Relaxed structures: In0.1875Ga0.8125As0.0625Sb0.9375/AlSb on GaSb(001)

Each layer is strained to the substrate's lattice, and an alloy is one quasirandom cell.

A superlattice of the two layers (Al24AsGa20In4Sb47), relaxed in r2SCAN:
96
Lattice="8.6394 0 0 0 8.6394 0 0 0 37.2692" pbc="T T T"
Ga 4.322 4.322 0.739
Ga 8.635 4.321 0.784
In 0.016 8.631 0.797
Ga 4.313 8.632 0.813
Sb 2.184 4.326 2.284
Sb 6.454 4.32 2.296
Sb 6.4 8.631 2.413
Sb 2.247 8.62 2.455
Ga 2.196 2.217 3.87
Ga 6.443 2.19 3.869
Ga 2.196 6.406 3.923
Ga 6.445 6.44 3.886
Sb 0.001 2.258 5.336
Sb 4.317 2.186 5.444
Sb 8.621 6.364 5.383
Sb 4.341 6.44 5.49
In 0.028 0.011 6.954
Ga 4.307 0.013 6.959
Ga 4.404 4.291 7.034
Ga 8.565 4.287 7.022
As 6.472 4.228 8.419
Sb 6.396 0.098 8.533
Sb 2.179 4.317 8.505
Sb 2.255 8.637 8.619
Ga 6.444 2.302 9.992
In 6.447 6.353 9.992
Ga 2.196 2.201 10.085
Ga 2.205 6.436 10.092
Sb 8.618 2.276 11.516
Sb 4.341 2.217 11.636
Sb 0.071 6.379 11.605
Sb 4.263 6.455 11.725
Ga 4.325 0.037 13.176
In 8.626 0.033 13.16
Ga 0.02 4.302 13.203
Ga 4.306 4.311 13.247
Sb 6.49 4.32 14.739
Sb 2.24 0.03 14.793
Sb 6.392 0.007 14.805
Sb 2.153 4.299 14.772
Ga 2.176 2.171 16.333
Ga 6.462 2.181 16.302
Ga 2.175 6.478 16.282
Ga 6.462 6.465 16.294
Sb 8.631 2.158 17.831
Sb 0.001 6.488 17.81
Sb 4.315 6.464 17.845
Sb 4.327 2.182 17.866
Al 4.318 4.328 19.419
Al 8.637 4.328 19.371
Al 4.321 8.637 19.383
Al 8.635 8.637 19.379
Sb 2.157 0 20.934
Sb 2.145 4.323 20.946
Sb 6.49 4.326 20.947
Sb 6.479 8.636 20.94
Al 2.154 2.158 22.492
Al 6.48 2.159 22.493
Al 2.154 6.484 22.496
Al 6.48 6.482 22.501
Sb 4.317 2.16 24.044
Sb 8.637 2.159 24.049
Sb 4.316 6.48 24.048
Sb 8.638 6.481 24.053
Al 4.316 0.001 25.601
Al 8.637 0.001 25.602
Al 4.316 4.319 25.602
Al 8.637 4.319 25.603
Sb 2.155 0 27.154
Sb 6.479 -0.001 27.152
Sb 2.157 4.318 27.158
Sb 6.477 4.319 27.157
Al 2.154 2.156 28.71
Al 6.48 2.156 28.708
Al 2.154 6.481 28.71
Al 6.48 6.481 28.708
Sb 4.318 2.148 30.254
Sb 8.636 2.159 30.269
Sb 4.318 6.489 30.255
Sb 8.636 6.477 30.27
Al 4.319 4.317 31.783
Al 8.635 4.317 31.828
Al 4.318 8.638 31.825
Al 8.637 8.638 31.824
Sb 6.479 -0.001 33.383
Sb 2.182 4.316 33.351
Sb 6.453 4.315 33.359
Sb 2.157 8.638 33.382
Al 2.177 2.17 34.923
Al 6.46 2.167 34.93
Al 2.177 6.463 34.918
Al 6.46 6.467 34.921
Sb 0.002 2.241 36.435
Sb 0 6.39 36.425
Sb 4.315 2.14 36.511
Sb 4.317 6.494 36.501
